Relaxed structures: Pt3Ga on amorphous HfSiO4

The learned potential PET-MAD made the oxide and the electrode by melting and quenching. DFT then relaxed the atoms toward forces of 0.1 eV/Å.

A periodic stack of oxide and electrode (Ga19Hf19O76Pt57Si19), relaxed in r2SCAN:
190
Lattice="10.5 0 0 0 10.5 0 0 0 26.4266" pbc="T T T"
O 5.326 3.696 0.038
Si 3.786 4.216 0.045
O 7.13 5.511 0.02
O 3.217 8.491 0.149
Si 6.929 3.917 0.246
Si 6.473 6.987 0.226
Si 2.904 10.086 0.16
O 0.239 6.62 0.742
Si 10.409 0.12 0.827
O 6.764 0.308 0.813
Si 3.655 7.096 0.904
O 7.532 7.989 0.871
O 4.021 0.408 0.992
O 1.56 10.385 1.11
O 5.225 7.028 1.295
O 3.222 3.776 1.503
O 9.645 9.46 1.604
O 10.33 1.476 1.733
O 7.594 3.514 1.654
Si 5.429 0.524 1.77
O 0.129 3.99 1.756
O 2.745 6.92 2.222
Hf 7.775 9.398 2.207
Hf 0.525 5.73 2.499
O 5.462 1.83 2.674
Hf 9.175 3.037 2.703
O 5.595 9.725 2.77
Hf 1.436 1.152 3.052
Si 3.257 3.871 3.102
O 8.255 0.807 3.161
O 2.959 2.336 3.648
O 2.105 4.886 3.577
O 9.483 4.919 3.776
O 4.642 4.179 3.879
O 7.45 8.397 3.929
O 0.816 7.142 4.16
O 1.423 10.228 4.207
O 0.169 2.205 4.259
Hf 3.032 6.822 4.298
O 5.074 7.016 4.371
Hf 4.949 2.054 4.595
O 8.027 2.883 4.628
Si 7.935 1.218 4.689
Hf 5.315 9.184 4.76
O 3.377 8.646 4.989
O 6.466 0.668 5.068
O 4.028 0.431 5.296
O 7.424 6.048 5.417
Si 7.685 7.68 5.377
O 9.076 0.716 5.73
Hf 8.947 4.625 5.698
Hf 5.278 5.36 5.724
Si 0.183 7.304 5.657
Si 10.371 1.712 5.827
O 9.214 7.995 5.754
O 3.385 5.706 5.868
O 5.545 3.29 6.055
Hf 2.321 9.998 6.115
O 10.492 5.785 6.213
O 6.538 8.458 6.241
O 1.131 1.063 6.534
O 1.192 8.261 6.471
O 9.894 3.043 6.641
Ga 5.598 3.166 7.972
Pt 5.874 5.539 8.355
Pt 0.687 5.371 8.518
Pt 6.009 8.962 8.488
Pt 3.369 4.526 8.617
Pt 8.7 9.294 8.617
Pt 3.391 9.959 8.556
Ga 3.187 2.081 8.678
Ga 9.8 3.208 8.678
Pt 8.43 5.375 8.667
Pt 1.495 8.022 8.66
Pt 5.467 1.056 9.19
Pt 4.053 7.203 9.26
Pt 7.446 2.916 9.594
Ga 9.719 7.328 9.612
Ga 1.076 10.31 9.586
Pt 9.486 1.04 9.924
Pt 1.372 3.104 10.133
Pt 6.458 7.098 10.545
Pt 2.088 5.766 10.708
Pt 3.115 0.991 10.909
Pt 5.015 9.361 10.946
Pt 4.657 4.936 11.036
Pt 9.986 5.037 11.022
Pt 7.68 9.514 10.995
Pt 2.455 8.409 11.106
Ga 7.363 4.885 11.273
Ga 6.729 1.264 11.453
Pt 10.315 9.231 11.541
Pt 0.647 1.316 12.074
Pt 8.763 2.781 12.054
Pt 8.614 7.143 12.126
Ga 3.523 3.081 12.331
Ga 0.699 6.923 12.471
Pt 6.046 3.324 12.879
Pt 1.117 3.902 12.919
Ga 2.19 10.05 12.933
Pt 4.834 0.708 13.015
Pt 8.797 0.345 13.194
Pt 3.185 5.915 13.174
Pt 6.016 6.127 13.225
Pt 4.108 8.514 13.358
Pt 6.823 8.885 13.507
Pt 8.73 4.955 13.765
Pt 9.922 8.455 14.177
Pt 2.341 1.646 14.294
Ga 10.332 2.078 14.394
Pt 0.761 5.938 14.721
Pt 7.779 2.528 14.787
Ga 7.857 7.001 14.904
Pt 4.978 2.398 15.141
Pt 2.816 4.166 15.183
Ga 2.872 7.255 15.247
Ga 5.237 4.972 15.263
Pt 1.72 9.527 15.273
Pt 5.444 10.244 15.436
Ga 7.984 10.291 15.458
Pt 5.315 7.609 15.708
Pt 9.847 3.962 16.086
Pt 9.585 1.368 16.727
Pt 1.549 2.304 16.797
Pt 9.459 6.545 16.768
Pt 9.956 9.219 16.804
Pt 6.881 5.925 17.137
Pt 6.912 1.417 17.194
Pt 1.425 7.445 17.207
Pt 3.793 5.897 17.284
Pt 7.463 8.555 17.27
Pt 3.572 9.065 17.318
Pt 4.073 1.305 17.411
Pt 5.461 3.705 17.508
Ga 1.52 0 17.632
Ga 8.019 3.683 17.68
Pt 1.263 4.885 17.653
Ga 5.689 9.971 18.144
Ga 3.144 3.468 18.372
O 9.019 4.32 19.33
O 9.26 7.23 19.81
O 10.367 1.786 20.011
O 2.374 2.867 20.06
Si 8.609 5.718 20.074
Hf 0.349 3.671 20.275
O 7.083 5.757 20.517
O 7.95 0.945 20.933
O 4.106 4.402 21.244
Si 9.46 1.411 21.305
Si 10.074 7.237 21.257
O 9.793 5.559 21.352
O 6.273 2.936 21.465
Si 3.027 3.279 21.505
O 1.132 7.549 21.455
Si 6.746 1.479 21.895
O 9.457 2.965 21.935
Hf 5.965 4.858 21.884
O 5.542 0.418 22.033
O 1.599 4.003 22.048
O 9.225 8.103 22.316
O 10.1 0.386 22.358
O 3.34 2.135 22.613
O 2.178 9.997 22.754
O 6.71 7.84 22.883
Hf 2.131 7.96 23.125
O 4.862 6.038 23.187
Hf 4.012 0.316 23.296
O 7.389 4.711 23.303
O 7.524 1.722 23.377
Si 8.147 8.23 23.535
O 4.148 8.536 23.46
Si 5.373 7.449 23.721
Hf 8.702 3.483 23.815
Hf 0.664 0.266 24
Hf 1.446 4.012 24.082
O 1.649 6.178 24.088
O 0.469 2.288 24.155
O 7.962 9.679 24.231
O 0.739 8.569 24.436
O 10.118 4.745 24.669
O 8.682 7.229 24.683
O 5.328 0.567 24.79
O 2.594 0.211 25.141
Hf 7.175 0.715 25.146
Hf 10.487 6.747 25.248
O 2.921 3.562 25.298
O 5.802 7.538 25.283
O 7.685 2.889 25.602
O 9.987 0.304 25.735
O 3.505 5.821 26.328

A periodic stack of oxide and electrode (Ga19Hf19O76Pt57Si19), relaxed in r2SCAN:
190
Lattice="10.5 0 0 0 10.5 0 0 0 26.3958" pbc="T T T"
Si 1.428 7.482 0.055
O 8.622 8.439 0.095
O 5.923 1.386 0.23
O 9.254 0.738 0.343
O 4.598 7.183 0.296
Hf 5.843 3.48 0.44
O 3.64 0.204 0.475
O 5.84 9.38 0.727
O 1.286 8.884 0.841
O 4.037 4.557 0.957
Si 5.117 0.27 1.13
Hf 1.801 0.447 1.183
O 2.021 6.511 1.239
O 8.774 6.271 1.318
O 0.06 4.127 1.438
Si 5.265 8.046 1.474
Hf 1.997 4.099 1.633
O 2.258 2.179 1.939
Si 9.066 0.9 1.962
O 6.497 4.3 2.21
O 6.513 7.435 2.244
Hf 8.822 4.319 2.253
O 8.547 2.334 2.447
Hf 8.314 8.166 2.415
O 8.181 10.123 2.378
O 0.104 0.663 2.534
O 4.05 8.448 2.456
O 5.125 0.55 2.689
Hf 2.027 7.891 2.824
O 2.267 9.948 3.1
O 0.01 8.049 3.233
O 4.647 5.871 3.547
O 1.932 4.501 3.579
Si 5.649 4.577 3.615
O 4.823 3.219 3.946
O 9.346 5.184 3.947
Hf 4.353 9.993 4.183
Hf 1.086 0.635 4.385
O 8.296 8.282 4.383
O 2.691 7.241 4.543
O 0.659 2.482 4.811
O 6.714 4.898 4.75
Si 4.271 6.851 4.82
Si 9.856 8.367 4.762
Si 1.518 3.859 5.003
O 5.007 8.283 4.953
O 2.998 0.793 5.085
O 10.488 9.765 5.255
O 5.524 0.567 5.412
Si 9.689 5.578 5.497
Hf 4.428 2.306 5.628
O 10.192 7.131 5.722
O 2.817 3.522 5.921
O 0.568 4.812 5.905
O 4.697 5.99 6.148
O 8.499 5.313 6.529
O 5.869 3.191 6.732
Hf 6.531 5.111 6.733
Pt 6.305 0.081 7.314
Ga 0.378 2.021 7.794
Pt 3.901 6.383 8.118
Pt 2.835 3.609 8.245
Ga 1.531 5.781 8.325
Ga 5.006 8.778 8.277
Pt 2.591 0.962 8.464
Ga 6.244 2.37 8.474
Pt 10.394 7.588 8.557
Pt 2.497 8.803 8.584
Pt 8.049 8.987 8.614
Pt 0.103 10.226 8.649
Pt 10.319 4.048 9.039
Pt 8.651 1.758 9.081
Pt 6.482 6.802 9.122
Pt 7.772 4.317 9.198
Pt 5.093 4.387 9.529
Pt 6.466 0.267 10.007
Pt 0.867 1.905 10.407
Pt 4.335 1.897 10.428
Pt 3.094 6.818 10.53
Ga 9.033 10.147 10.615
Pt 0.473 6.039 10.716
Pt 8.557 7.467 10.737
Ga 3.112 10.207 10.666
Pt 5.106 8.553 10.802
Pt 2.499 4.105 10.852
Pt 0.872 8.76 10.873
Ga 6.923 2.514 11.346
Pt 6.841 5.326 11.399
Ga 0.035 3.841 11.852
Pt 9.227 1.686 12.047
Pt 4.894 3.823 12.373
Pt 1.312 0.288 12.513
Ga 2.807 2.292 12.517
Ga 6.979 8.515 12.47
Pt 5.44 0.168 12.582
Pt 9.067 5.739 12.658
Pt 3.162 8.589 12.702
Ga 2.941 5.614 12.801
Pt 9.463 9.061 12.852
Pt 5.202 6.653 13.008
Pt 0.857 7.054 13.174
Pt 7.161 1.996 13.825
Pt 6.993 4.637 14.057
Pt 9.616 3.437 14.192
Ga 3.239 0.038 14.318
Ga 9.59 0.742 14.391
Pt 4.533 2.126 14.399
Pt 1.458 2.031 14.647
Pt 1.492 4.773 14.617
Pt 7.541 7.207 14.568
Pt 7.441 9.934 14.576
Pt 5.045 8.709 14.73
Pt 0.932 9.379 14.798
Pt 4.348 4.837 14.955
Ga 9.817 6.01 15.005
Pt 2.823 7.225 15.065
Pt 5.427 0.378 16.225
Pt 6.731 2.876 16.377
Pt 3.023 9.544 16.63
Pt 9.414 9.479 16.606
Pt 9.436 1.753 16.704
Pt 6.569 5.624 16.691
Pt 3.259 1.807 16.847
Pt 9.012 4.31 16.826
Pt 1.08 3.404 16.945
Ga 1.015 0.447 17.045
Ga 4.561 7.276 17.014
Pt 1.02 7.738 17.023
Pt 6.723 8.46 16.951
Pt 2.762 5.533 17.099
Pt 8.937 6.958 17.069
Ga 7.506 0.445 17.375
Ga 4.712 3.961 17.419
Ga 0.357 5.567 17.973
Si 3.473 1.951 19.065
O 4.217 3.459 19.383
O 2.053 1.716 19.815
O 4.555 1.173 20.138
O 3.066 9.213 20.484
O 1.46 6.895 20.792
O 7.033 2.993 20.883
O 4.061 6.795 21.006
Si 2.772 7.794 21.122
Hf 5.125 3.009 21.163
O 1.235 4.23 21.184
Hf 1.231 2.247 21.53
Hf 3.886 0.076 21.726
O 9.82 2.02 21.691
Si 0.973 5.679 21.785
O 6.533 5.92 21.869
O 5.46 9.367 22.061
O 7.885 10.489 22.087
O 3.377 2.363 22.228
Si 4.994 6.15 22.167
O 1.732 0.267 22.297
Hf 7.98 1.966 22.254
O 9.962 5.939 22.256
O 4.488 4.588 22.427
O 5.733 1.584 22.693
Si 6.935 9.359 22.731
O 2.497 8.174 22.777
O 7.769 8 22.919
Hf 8.167 6.048 23.03
O 2.018 5.726 23.124
O 4.556 6.962 23.511
O 1.401 2.753 23.607
O 8.091 3.867 23.555
O 3.721 0.031 23.94
Hf 3.196 3.732 23.86
Si 2.948 6.907 23.906
Hf 1.686 9.886 23.992
O 10.238 9.676 24.314
O 6.717 9.857 24.354
Hf 5.341 0.958 24.521
O 7.931 1.586 24.486
O 4.599 2.825 24.958
Si 8.433 3.096 24.957
O 8.29 6.187 24.994
O 3.278 5.631 25.064
O 2.3 7.914 25.101
Si 0.986 2.531 25.158
O 9.992 3.013 25.276
Hf 8.623 10.108 25.273
O 1.337 0.962 25.548
O 5.803 5.082 25.669
O 2.035 3.524 25.846
O 0.113 6.815 25.848
Si 4.432 5.684 26.216
Si 9.027 6.863 26.215
O 7.781 3.558 26.357

A periodic stack of oxide and electrode (Ga19Hf19O76Pt57Si19), relaxed in r2SCAN:
190
Lattice="10.5 0 0 0 10.5 0 0 0 27.0408" pbc="T T T"
Si 9.262 9.249 0.226
O 2.24 3.512 0.408
O 8.883 0.333 0.499
Hf 7.839 4.519 0.584
O 6.005 8.084 0.61
O 1.644 0.751 0.8
O 4.656 2.13 0.998
Hf 0.433 4.69 1.083
O 3.05 8.171 1.178
O 7.502 2.549 1.539
O 9.072 8.393 1.558
Si 7.974 0.97 1.657
Hf 2.529 2.124 1.848
O 6.031 4.755 1.826
Hf 5.108 9.367 1.786
O 9.116 5.442 1.861
O 6.539 0.253 1.951
O 1 6.551 2.218
O 0.783 3.16 2.496
Si 2.263 7.553 2.481
O 3.589 0.08 2.579
Hf 5.671 2.855 2.722
O 8.876 0.85 3.034
Hf 9.499 7.112 3.018
O 1.531 8.938 3.094
O 3.709 3.314 3.175
Hf 5.717 6.132 3.37
O 3.392 6.907 3.49
O 5.516 8.372 3.453
O 7.519 6.814 3.583
Si 2.473 10.167 3.693
O 1.895 1.215 3.87
O 6.362 4.213 4.241
O 9.014 8.839 4.179
Hf 0.064 2.427 4.295
O 5.28 1.727 4.379
Si 8.902 10.431 4.41
O 8.846 3.305 4.477
O 9.953 6.22 4.754
O 3.06 9.572 5.033
O 7.428 10.367 5.137
O 10.055 0.701 5.204
Hf 3.406 2.625 5.151
Hf 7.09 8.231 5.159
Si 7.54 3.767 5.329
O 5.539 6.652 5.312
O 1.382 3.33 5.507
Hf 3.866 7.804 5.452
Hf 5.95 0.895 6.21
O 7.989 5.003 6.231
Si 9.195 6.102 6.185
O 2.438 6.586 6.171
O 5.467 9.12 6.243
O 7.008 2.561 6.251
O 3.73 4.134 6.343
O 4.013 1.363 6.543
O 8.347 7.475 6.461
Hf 1.712 4.897 6.916
O 10.362 5.571 7.184
Pt 2.825 7.69 8.043
Ga 4.495 4.124 8.192
Ga 5.078 8.878 8.194
Pt 4.123 1.703 8.664
Pt 6.653 0.273 8.831
Ga 0.822 9.014 8.827
Pt 5.121 6.402 9.094
Pt 6.53 2.977 9.219
Pt 1.732 2.89 9.311
Pt 2.643 5.338 9.405
Pt 7.153 8.206 9.412
Pt 3.126 9.908 9.411
Pt 9.137 10.201 9.473
Ga 9.725 2.329 9.638
Pt 10.336 4.947 9.84
Pt 7.61 5.484 9.785
Pt 9.655 7.512 9.893
Pt 0.991 0.602 10.479
Pt 3.056 7.668 10.841
Pt 5.297 9.433 11.05
Ga 6.478 1.342 11.108
Pt 5.293 4.513 11.069
Pt 3.844 1.277 11.211
Pt 8.132 3.308 11.43
Ga 5.912 6.958 11.536
Ga 1.554 5.526 11.655
Pt 0.324 3.092 11.935
Ga 8.946 5.869 11.917
Pt 0.374 8.816 11.886
Pt 9.131 0.684 11.952
Pt 8.077 8.273 12.08
Pt 3.018 3.594 12.319
Ga 1.84 1.244 12.748
Pt 3.878 6.158 12.939
Pt 5.451 2.579 13.079
Pt 6.759 10.431 13.137
Ga 2.43 8.288 13.167
Pt 6.518 5.196 13.39
Pt 4.077 10.152 13.445
Pt 0.361 6.546 13.514
Ga 7.814 2.183 13.762
Ga 9.581 9.615 13.901
Pt 9.133 4.358 13.951
Pt 5.744 7.976 14.048
Pt 10.206 1.729 14.305
Pt 1.333 4.153 14.412
Pt 8.296 6.977 14.573
Pt 1.57 10.203 14.678
Pt 3.207 1.974 14.787
Pt 3.982 4.536 14.989
Pt 2.589 6.929 15.277
Pt 5.592 0.776 15.485
Pt 6.354 3.433 15.533
Pt 7.737 9.452 15.529
Ga 6.08 6.096 15.719
Pt 0.058 8.077 15.703
Ga 4.148 8.963 15.73
Pt 8.246 1.618 16.21
Pt 10.245 5.425 16.265
Pt 10.232 0.041 16.794
Pt 0.225 2.739 16.777
Ga 2.161 4.373 16.895
Ga 2.132 1.173 17.133
Ga 8.466 3.926 17.131
Pt 2.007 9.197 17.241
Pt 4.05 2.74 17.298
Pt 7.882 6.339 17.414
Pt 4.298 5.868 17.465
Pt 5.983 8.231 17.504
Pt 1.647 6.647 17.821
Pt 4.376 10.454 17.79
Pt 6.436 1.561 18.068
Pt 6.22 4.206 18.091
Pt 9.734 8.059 18.103
Ga 7.9 9.989 18.061
Ga 3.744 8.027 18.571
O 0.781 5.276 19.987
O 9.166 7.3 20.306
O 7.883 10.049 20.254
O 3.251 3.891 20.443
O 8.773 4.629 20.375
Si 9.846 5.82 20.596
O 5.689 1.196 20.92
Si 2.038 4.83 20.968
Si 7.258 0.809 21.106
O 8.164 2.156 21.102
O 6.307 4.091 21.085
Hf 4.785 2.954 21.389
Si 7.872 3.735 21.372
O 2.609 6.235 21.55
Hf 8.169 8.535 21.651
O 1.396 3.974 22.217
O 10.141 5.892 22.165
O 2.469 8.768 22.308
O 6.533 7.722 22.359
O 7.522 0.033 22.599
O 2.705 1.768 22.75
Si 2.594 7.238 22.808
O 8.225 4.064 22.926
O 3.897 3.962 23.108
O 9.484 8.223 23.075
O 5.899 2.433 23.258
Si 2.381 3.279 23.277
Hf 2.956 10.361 23.342
Si 10.179 6.8 23.479
O 4.086 7.067 23.504
Si 5.701 7.15 23.637
O 4.844 10.143 23.651
O 6.328 5.601 23.85
O 1.293 6.932 23.803
Hf 6.32 0.728 24.128
Si 7.872 4.947 24.236
O 9.11 5.986 24.469
Hf 5.201 3.828 24.72
O 1.89 3.518 24.786
O 6.089 7.899 25.003
O 2.239 10.042 25.033
O 4.446 2.079 25.415
O 7.238 3.939 25.393
O 3.92 4.835 25.807
O 6.463 0.877 26.128
Si 2.377 4.419 26.085
O 8.175 8.73 26.163
Si 6.936 7.705 26.4
O 1.338 5.562 26.517
O 7.419 6.19 26.618
Si 4.963 1.21 26.704
O 0.262 9.051 26.738
O 9.582 3.837 27.028
Hf 2.121 9.628 26.953
O 4.233 10.297 27.003
